Relaxed structures from a DFT study of InMe3 adsorbed on bare Pd(111)

They can include metastable forms and reference structures, such as a clean host or a free molecule. Learned potentials proposed many of the starting structures, and made any amorphous part.

A slab (C3H9InPd64), relaxed in r2SCAN+rVV10 with the first 32 atoms held:
77
Lattice="11.0037 0 0 -5.5019 9.5295 0 0 0 28" pbc="T T F"
Pd 0 1.589 5
Pd 2.751 1.589 5
Pd 5.503 1.589 5
Pd 8.254 1.589 5
Pd -1.375 3.971 5
Pd 1.375 3.971 5
Pd 4.127 3.971 5
Pd 6.878 3.971 5
Pd -2.751 6.354 5
Pd 0 6.354 5
Pd 2.751 6.354 5
Pd 5.503 6.354 5
Pd -4.127 8.736 5
Pd -1.375 8.736 5
Pd 1.375 8.736 5
Pd 4.127 8.736 5
Pd 1.375 0.794 7.246
Pd 4.127 0.794 7.246
Pd 6.878 0.794 7.246
Pd 9.629 0.794 7.246
Pd 0 3.177 7.246
Pd 2.751 3.177 7.246
Pd 5.503 3.177 7.246
Pd 8.254 3.177 7.246
Pd -1.375 5.559 7.246
Pd 1.375 5.559 7.246
Pd 4.127 5.559 7.246
Pd 6.878 5.559 7.246
Pd -2.751 7.942 7.246
Pd 0 7.942 7.246
Pd 2.751 7.942 7.246
Pd 5.503 7.942 7.246
Pd 6.867 7.154 9.448
Pd 0.001 0.011 9.473
Pd 5.498 0.002 9.478
Pd 8.25 0.002 9.463
Pd -1.367 2.397 9.5
Pd 1.381 2.385 9.472
Pd 4.126 2.383 9.471
Pd 6.874 2.386 9.478
Pd -2.723 4.736 9.521
Pd 2.753 4.76 9.472
Pd 5.518 4.762 9.485
Pd -1.337 7.138 9.52
Pd 1.367 7.134 9.5
Pd 4.119 7.142 9.472
Pd -2.74 9.518 9.485
Pd -0.011 4.772 9.565
Pd -2.832 6.399 11.625
Pd 0.019 1.563 11.725
Pd 2.766 1.581 11.732
Pd 5.5 1.589 11.729
Pd 8.239 1.573 11.711
Pd 1.402 3.957 11.729
Pd 4.14 3.961 11.733
Pd 2.784 6.349 11.724
Pd 5.489 6.357 11.737
Pd -4.136 8.745 11.737
Pd 4.129 8.735 11.724
Pd 1.383 8.756 11.711
Pd 6.877 3.972 11.771
Pd -1.376 8.735 11.772
Pd -1.359 3.898 11.993
Pd 0.077 6.377 11.989
H -0.725 1.982 13.786
In -1.847 5.847 13.844
H 2.05 6.797 13.786
C -1.053 3.031 13.867
C 0.98 6.544 13.866
H 9.009 3.026 14.422
H -0.273 3.569 14.412
H 0.914 5.595 14.404
H 0.506 7.354 14.427
C -1.894 5.875 15.985
H -2.753 5.305 16.334
H -1.979 6.906 16.326
H -0.976 5.433 16.372

A slab (C3H9InPd64), relaxed in r2SCAN+rVV10 with the first 32 atoms held:
77
Lattice="11.0037 0 0 -5.5019 9.5295 0 0 0 28" pbc="T T F"
Pd 0 1.589 5
Pd 2.751 1.589 5
Pd 5.503 1.589 5
Pd 8.254 1.589 5
Pd -1.375 3.971 5
Pd 1.375 3.971 5
Pd 4.127 3.971 5
Pd 6.878 3.971 5
Pd -2.751 6.354 5
Pd 0 6.354 5
Pd 2.751 6.354 5
Pd 5.503 6.354 5
Pd -4.127 8.736 5
Pd -1.375 8.736 5
Pd 1.375 8.736 5
Pd 4.127 8.736 5
Pd 1.375 0.794 7.246
Pd 4.127 0.794 7.246
Pd 6.878 0.794 7.246
Pd 9.629 0.794 7.246
Pd 0 3.177 7.246
Pd 2.751 3.177 7.246
Pd 5.503 3.177 7.246
Pd 8.254 3.177 7.246
Pd -1.375 5.559 7.246
Pd 1.375 5.559 7.246
Pd 4.127 5.559 7.246
Pd 6.878 5.559 7.246
Pd -2.751 7.942 7.246
Pd 0 7.942 7.246
Pd 2.751 7.942 7.246
Pd 5.503 7.942 7.246
Pd 0.001 0.003 9.477
Pd 2.754 -0.001 9.48
Pd 5.5 0.002 9.478
Pd 8.251 0.003 9.48
Pd -1.375 2.389 9.477
Pd 1.375 2.389 9.479
Pd 4.128 2.386 9.478
Pd 6.879 2.382 9.478
Pd -2.749 4.77 9.493
Pd 0.005 4.78 9.507
Pd 2.753 4.766 9.479
Pd 5.5 4.769 9.478
Pd -4.123 7.147 9.479
Pd -1.364 7.144 9.512
Pd 1.369 7.145 9.501
Pd 4.125 7.15 9.48
Pd 0.009 1.586 11.735
Pd 2.759 1.591 11.733
Pd 5.509 1.588 11.738
Pd 8.258 1.593 11.738
Pd -1.349 3.964 11.748
Pd 1.387 3.966 11.741
Pd 4.13 3.972 11.743
Pd 6.858 3.961 11.748
Pd 2.765 6.356 11.736
Pd 5.504 6.35 11.738
Pd -4.124 8.741 11.738
Pd -1.373 8.743 11.743
Pd 1.387 8.742 11.731
Pd 4.136 8.739 11.738
Pd -2.749 6.372 11.755
Pd 0.021 6.362 11.895
C 0.197 6.473 13.915
In 8.213 4.713 13.971
H 1.121 7.006 14.148
H 0.241 5.451 14.299
H -0.668 7.019 14.297
H -3.365 7.387 14.446
H -0.89 2.825 14.617
H 8.495 2.126 14.806
C 9.108 3.008 14.998
H 6.295 6.367 14.987
C -3.623 6.467 14.973
H -3.237 6.499 15.994
H 9.143 3.215 16.069

A slab (C3H9InPd64), relaxed in r2SCAN+rVV10 with the first 32 atoms held:
77
Lattice="11.0037 0 0 -5.5019 9.5295 0 0 0 28" pbc="T T F"
Pd 0 1.589 5
Pd 2.751 1.589 5
Pd 5.503 1.589 5
Pd 8.254 1.589 5
Pd -1.375 3.971 5
Pd 1.375 3.971 5
Pd 4.127 3.971 5
Pd 6.878 3.971 5
Pd -2.751 6.354 5
Pd 0 6.354 5
Pd 2.751 6.354 5
Pd 5.503 6.354 5
Pd -4.127 8.736 5
Pd -1.375 8.736 5
Pd 1.375 8.736 5
Pd 4.127 8.736 5
Pd 1.375 0.794 7.246
Pd 4.127 0.794 7.246
Pd 6.878 0.794 7.246
Pd 9.629 0.794 7.246
Pd 0 3.177 7.246
Pd 2.751 3.177 7.246
Pd 5.503 3.177 7.246
Pd 8.254 3.177 7.246
Pd -1.375 5.559 7.246
Pd 1.375 5.559 7.246
Pd 4.127 5.559 7.246
Pd 6.878 5.559 7.246
Pd -2.751 7.942 7.246
Pd 0 7.942 7.246
Pd 2.751 7.942 7.246
Pd 5.503 7.942 7.246
Pd 1.373 2.383 9.48
Pd 4.122 2.383 9.478
Pd 6.879 2.382 9.478
Pd 9.625 2.383 9.48
Pd -0.001 4.772 9.501
Pd 2.752 4.763 9.479
Pd 5.5 4.762 9.479
Pd 8.25 4.766 9.478
Pd -4.123 7.145 9.48
Pd -1.366 7.139 9.512
Pd 1.366 7.137 9.507
Pd 4.122 7.145 9.478
Pd -2.749 9.527 9.479
Pd -0.003 9.526 9.493
Pd 2.746 9.526 9.477
Pd 5.5 9.527 9.477
Pd 0.003 1.579 11.738
Pd 2.755 1.588 11.738
Pd 5.501 1.611 11.748
Pd 8.253 1.582 11.738
Pd -1.374 3.958 11.732
Pd 1.381 3.958 11.736
Pd 4.128 3.968 11.743
Pd 6.882 3.966 11.738
Pd -2.755 6.348 11.743
Pd 2.762 6.347 11.741
Pd 5.505 6.346 11.734
Pd -4.129 8.731 11.738
Pd 1.395 8.717 11.748
Pd 4.133 8.729 11.735
Pd -1.391 8.725 11.754
Pd 0.005 6.332 11.895
C 0.016 6.125 13.915
In 5.52 0.062 13.971
H 0.048 5.058 14.149
H -0.9 6.576 14.3
H 0.911 6.623 14.295
H -2.571 8.714 14.447
H 2.614 8.92 14.614
H 7.884 1.135 14.82
C 7.441 0.155 15.002
H 3.109 0.87 14.965
C -1.919 9.417 14.968
H -1.753 9.083 15.993
H 7.281 0.007 16.071

A slab (C3H9InPd64), relaxed in r2SCAN+rVV10 with the first 32 atoms held:
77
Lattice="11.0037 0 0 -5.5019 9.5295 0 0 0 28" pbc="T T F"
Pd 0 1.589 5
Pd 2.751 1.589 5
Pd 5.503 1.589 5
Pd 8.254 1.589 5
Pd -1.375 3.971 5
Pd 1.375 3.971 5
Pd 4.127 3.971 5
Pd 6.878 3.971 5
Pd -2.751 6.354 5
Pd 0 6.354 5
Pd 2.751 6.354 5
Pd 5.503 6.354 5
Pd -4.127 8.736 5
Pd -1.375 8.736 5
Pd 1.375 8.736 5
Pd 4.127 8.736 5
Pd 1.375 0.794 7.246
Pd 4.127 0.794 7.246
Pd 6.878 0.794 7.246
Pd 9.629 0.794 7.246
Pd 0 3.177 7.246
Pd 2.751 3.177 7.246
Pd 5.503 3.177 7.246
Pd 8.254 3.177 7.246
Pd -1.375 5.559 7.246
Pd 1.375 5.559 7.246
Pd 4.127 5.559 7.246
Pd 6.878 5.559 7.246
Pd -2.751 7.942 7.246
Pd 0 7.942 7.246
Pd 2.751 7.942 7.246
Pd 5.503 7.942 7.246
Pd 5.496 0 9.479
Pd 8.251 0.002 9.481
Pd 1.372 2.384 9.479
Pd 4.121 2.382 9.479
Pd 6.874 2.385 9.475
Pd 9.626 2.384 9.481
Pd -2.753 4.771 9.479
Pd -0.001 4.764 9.477
Pd 2.749 4.767 9.478
Pd 5.5 4.771 9.479
Pd -1.377 7.149 9.492
Pd 1.376 7.149 9.477
Pd 4.123 7.15 9.479
Pd -4.129 7.162 9.507
Pd -5.498 9.528 9.504
Pd -2.765 9.525 9.507
Pd -0.006 1.595 11.739
Pd 2.753 1.592 11.738
Pd 5.506 1.592 11.734
Pd 8.25 1.59 11.739
Pd -1.367 3.971 11.735
Pd 1.381 3.969 11.74
Pd 4.127 3.971 11.734
Pd 6.877 3.966 11.734
Pd -2.767 6.344 11.749
Pd 2.756 6.35 11.74
Pd 5.5 6.35 11.738
Pd 1.38 8.728 11.735
Pd 4.119 8.738 11.739
Pd -1.375 8.754 11.749
Pd 0.025 6.339 11.754
Pd -4.141 8.745 11.898
C -4.335 8.861 13.916
In -1.324 7.117 13.97
H -5.26 9.393 14.148
H -4.375 7.839 14.301
H -3.471 9.41 14.298
H 4.811 0.221 14.531
H 7.7 5.269 14.531
H -1.712 4.572 14.883
H 0.693 8.706 14.9
C -2.331 5.464 14.984
C -0.389 8.808 14.989
H -2.451 5.72 16.038
H -0.682 8.791 16.041

A slab (C3H9InPd64), relaxed in r2SCAN+rVV10 with the first 32 atoms held:
77
Lattice="11.0037 0 0 -5.5019 9.5295 0 0 0 28" pbc="T T F"
Pd 0 1.589 5
Pd 2.751 1.589 5
Pd 5.503 1.589 5
Pd 8.254 1.589 5
Pd -1.375 3.971 5
Pd 1.375 3.971 5
Pd 4.127 3.971 5
Pd 6.878 3.971 5
Pd -2.751 6.354 5
Pd 0 6.354 5
Pd 2.751 6.354 5
Pd 5.503 6.354 5
Pd -4.127 8.736 5
Pd -1.375 8.736 5
Pd 1.375 8.736 5
Pd 4.127 8.736 5
Pd 1.375 0.794 7.246
Pd 4.127 0.794 7.246
Pd 6.878 0.794 7.246
Pd 9.629 0.794 7.246
Pd 0 3.177 7.246
Pd 2.751 3.177 7.246
Pd 5.503 3.177 7.246
Pd 8.254 3.177 7.246
Pd -1.375 5.559 7.246
Pd 1.375 5.559 7.246
Pd 4.127 5.559 7.246
Pd 6.878 5.559 7.246
Pd -2.751 7.942 7.246
Pd 0 7.942 7.246
Pd 2.751 7.942 7.246
Pd 5.503 7.942 7.246
Pd 0.002 0.003 9.48
Pd 8.247 0.002 9.479
Pd -1.376 2.382 9.476
Pd 1.376 2.385 9.48
Pd 4.125 2.384 9.476
Pd 6.875 2.387 9.48
Pd -2.752 4.773 9.482
Pd 0 4.774 9.483
Pd 2.75 4.766 9.479
Pd 5.502 4.767 9.481
Pd -4.127 7.152 9.477
Pd -1.374 7.163 9.516
Pd 1.375 7.15 9.479
Pd 4.125 7.15 9.476
Pd -2.744 9.527 9.507
Pd -0.01 9.525 9.505
Pd 0.001 1.59 11.742
Pd 2.747 1.598 11.737
Pd 5.514 1.595 11.731
Pd 8.261 1.59 11.738
Pd -1.37 3.949 11.741
Pd 1.382 3.97 11.744
Pd 4.132 3.972 11.734
Pd 6.881 3.973 11.746
Pd -2.765 6.369 11.742
Pd 0.019 6.363 11.748
Pd 2.759 6.355 11.735
Pd 5.5 6.357 11.735
Pd -4.132 8.743 11.742
Pd 1.385 8.742 11.739
Pd 4.131 8.737 11.735
Pd -1.377 8.759 11.902
C -1.404 8.972 13.921
In -1.391 5.5 13.965
H 4.073 0.508 14.156
H -2.305 8.479 14.297
H -0.492 8.514 14.309
H 1.199 6.349 14.48
H 7.018 6.2 14.593
H 7.234 4.456 14.817
H 1.007 4.654 14.961
C 7.686 5.434 14.989
C 0.539 5.639 14.981
H 0.368 5.951 16.013
H -3.158 5.591 16.056

A slab (C3H9InPd64), relaxed in r2SCAN+rVV10 with the first 32 atoms held:
77
Lattice="11.0037 0 0 -5.5019 9.5295 0 0 0 28" pbc="T T F"
Pd 0 1.589 5
Pd 2.751 1.589 5
Pd 5.503 1.589 5
Pd 8.254 1.589 5
Pd -1.375 3.971 5
Pd 1.375 3.971 5
Pd 4.127 3.971 5
Pd 6.878 3.971 5
Pd -2.751 6.354 5
Pd 0 6.354 5
Pd 2.751 6.354 5
Pd 5.503 6.354 5
Pd -4.127 8.736 5
Pd -1.375 8.736 5
Pd 1.375 8.736 5
Pd 4.127 8.736 5
Pd 1.375 0.794 7.246
Pd 4.127 0.794 7.246
Pd 6.878 0.794 7.246
Pd 9.629 0.794 7.246
Pd 0 3.177 7.246
Pd 2.751 3.177 7.246
Pd 5.503 3.177 7.246
Pd 8.254 3.177 7.246
Pd -1.375 5.559 7.246
Pd 1.375 5.559 7.246
Pd 4.127 5.559 7.246
Pd 6.878 5.559 7.246
Pd -2.751 7.942 7.246
Pd 0 7.942 7.246
Pd 2.751 7.942 7.246
Pd 5.503 7.942 7.246
Pd 2.748 0.004 9.473
Pd 5.503 0.001 9.473
Pd 8.253 0 9.48
Pd 10.997 0.001 9.478
Pd -1.375 2.39 9.473
Pd 1.373 2.399 9.498
Pd 4.126 2.382 9.478
Pd 6.879 2.386 9.479
Pd -2.749 4.763 9.48
Pd 0.013 4.774 9.542
Pd 2.737 4.757 9.518
Pd 5.499 4.762 9.481
Pd -4.124 7.148 9.476
Pd -1.368 7.14 9.497
Pd 1.364 7.14 9.503
Pd 4.114 7.145 9.487
Pd -0.002 1.575 11.721
Pd 2.76 1.579 11.728
Pd 5.513 1.587 11.734
Pd 8.256 1.589 11.731
Pd 4.135 3.938 11.749
Pd -1.372 3.975 11.734
Pd -2.752 6.355 11.736
Pd 5.542 6.375 11.725
Pd -4.123 8.739 11.735
Pd -1.38 8.748 11.724
Pd 1.381 8.74 11.731
Pd 6.888 3.966 11.755
Pd 2.717 6.365 11.756
Pd 4.126 8.737 11.757
Pd 1.368 3.94 11.923
Pd -0.02 6.379 11.89
In 4.203 5.594 13.79
C 1.251 3.553 13.919
C -0.26 6.664 13.889
H 0.246 3.182 14.138
H -0.903 7.525 14.082
H 2.003 2.81 14.19
H -0.708 5.747 14.274
H 0.74 6.83 14.294
H 1.421 4.502 14.431
C 4.072 5.544 15.933
H 3.921 4.513 16.251
H 3.23 6.157 16.253
H 4.996 5.934 16.357

A slab (C3H9InPd64), relaxed in rev-vdW-DF2 with the first 32 atoms held:
77
Lattice="11.0752 0 0 -5.5376 9.5914 0 0 0 28.182" pbc="T T F"
Pd 0 1.599 5.033
Pd 2.769 1.599 5.033
Pd 5.539 1.599 5.033
Pd 8.308 1.599 5.033
Pd -1.384 3.997 5.033
Pd 1.384 3.997 5.033
Pd 4.154 3.997 5.033
Pd 6.923 3.997 5.033
Pd -2.769 6.395 5.033
Pd 0 6.395 5.033
Pd 2.769 6.395 5.033
Pd 5.539 6.395 5.033
Pd -4.154 8.793 5.033
Pd -1.384 8.793 5.033
Pd 1.384 8.793 5.033
Pd 4.154 8.793 5.033
Pd 1.384 0.799 7.293
Pd 4.154 0.799 7.293
Pd 6.923 0.799 7.293
Pd 9.692 0.799 7.293
Pd 0 3.198 7.293
Pd 2.769 3.198 7.293
Pd 5.539 3.198 7.293
Pd 8.308 3.198 7.293
Pd -1.384 5.595 7.293
Pd 1.384 5.595 7.293
Pd 4.154 5.595 7.293
Pd 6.923 5.595 7.293
Pd -2.769 7.994 7.293
Pd 0 7.994 7.293
Pd 2.769 7.994 7.293
Pd 5.539 7.994 7.293
Pd 2.765 0.004 9.532
Pd 5.538 0.002 9.533
Pd 8.306 0 9.541
Pd 11.069 0.001 9.538
Pd -1.386 2.406 9.533
Pd 4.152 2.4 9.539
Pd 6.922 2.402 9.54
Pd -2.769 4.796 9.539
Pd 5.533 4.794 9.54
Pd -4.152 7.196 9.534
Pd 4.139 7.192 9.545
Pd 1.381 2.416 9.557
Pd 0.012 4.806 9.602
Pd 2.753 4.789 9.578
Pd -1.376 7.187 9.556
Pd 1.373 7.186 9.564
Pd -0.006 1.587 11.79
Pd 2.774 1.591 11.797
Pd 5.544 1.598 11.807
Pd 8.306 1.602 11.805
Pd -1.386 4.002 11.802
Pd 4.156 3.968 11.822
Pd 6.929 3.994 11.826
Pd -2.771 6.399 11.805
Pd 2.736 6.406 11.831
Pd 5.575 6.419 11.792
Pd -4.151 8.798 11.807
Pd -1.391 8.806 11.794
Pd 1.387 8.799 11.801
Pd 4.15 8.797 11.828
Pd 1.372 3.967 11.997
Pd -0.022 6.421 11.969
In 4.25 5.636 13.891
C 1.253 3.579 14.011
C -0.25 6.704 13.987
H 0.238 3.216 14.231
H -0.884 7.579 14.185
H 2.003 2.824 14.281
H -0.713 5.785 14.371
H 0.761 6.856 14.39
H 1.435 4.534 14.521
C 4.139 5.58 16.052
H 3.928 4.55 16.363
H 3.333 6.249 16.38
H 5.099 5.914 16.462

A slab (C3H9InPd64), relaxed in vdW-DF2 with the first 32 atoms held:
77
Lattice="11.5682 0 0 -5.7841 10.0183 0 0 0 29.4364" pbc="T T F"
Pd 0 1.671 5.257
Pd 2.892 1.671 5.257
Pd 5.785 1.671 5.257
Pd 8.677 1.671 5.257
Pd -1.446 4.175 5.257
Pd 1.445 4.175 5.257
Pd 4.339 4.175 5.257
Pd 7.231 4.175 5.257
Pd -2.892 6.68 5.257
Pd 0 6.68 5.257
Pd 2.892 6.68 5.257
Pd 5.785 6.68 5.257
Pd -4.339 9.184 5.257
Pd -1.446 9.184 5.257
Pd 1.445 9.184 5.257
Pd 4.339 9.184 5.257
Pd 1.445 0.835 7.618
Pd 4.339 0.835 7.618
Pd 7.231 0.835 7.618
Pd 10.123 0.835 7.618
Pd 0 3.34 7.618
Pd 2.892 3.34 7.618
Pd 5.785 3.34 7.618
Pd 8.677 3.34 7.618
Pd -1.446 5.844 7.618
Pd 1.445 5.844 7.618
Pd 4.339 5.844 7.618
Pd 7.231 5.844 7.618
Pd -2.892 8.349 7.618
Pd 0 8.349 7.618
Pd 2.892 8.349 7.618
Pd 5.785 8.349 7.618
Pd 2.886 0.007 9.947
Pd 5.784 0.003 9.95
Pd 8.673 0.001 9.958
Pd 11.559 0 9.954
Pd -1.448 2.516 9.95
Pd 1.441 2.534 9.985
Pd 4.335 2.511 9.96
Pd 7.23 2.51 9.958
Pd -2.89 5.011 9.956
Pd 0.017 5.023 10.043
Pd 2.872 5.001 10.014
Pd 5.774 5.009 9.963
Pd -4.337 7.516 9.953
Pd -1.43 7.502 9.986
Pd 1.429 7.502 9.994
Pd 4.316 7.508 9.97
Pd -0.007 1.653 12.299
Pd 2.899 1.662 12.312
Pd 5.794 1.67 12.325
Pd 8.678 1.674 12.323
Pd -1.444 4.185 12.318
Pd 7.245 4.17 12.341
Pd -2.892 6.687 12.321
Pd 5.838 6.712 12.321
Pd -4.334 9.191 12.323
Pd -1.454 9.204 12.305
Pd 1.449 9.191 12.316
Pd 4.332 9.19 12.344
Pd 4.346 4.136 12.364
Pd 2.845 6.691 12.371
Pd 1.425 4.129 12.607
Pd -0.03 6.719 12.578
In 4.45 5.901 14.457
C 1.325 3.792 14.681
C -0.221 6.95 14.656
H 2.054 3.025 14.937
H 0.31 3.467 14.904
H -0.844 7.82 14.855
H -0.68 6.032 15.018
H 0.789 7.087 15.04
H 1.547 4.743 15.162
C 4.284 5.857 16.68
H 3.944 4.865 16.97
H 3.564 6.616 16.979
H 5.265 6.068 17.1
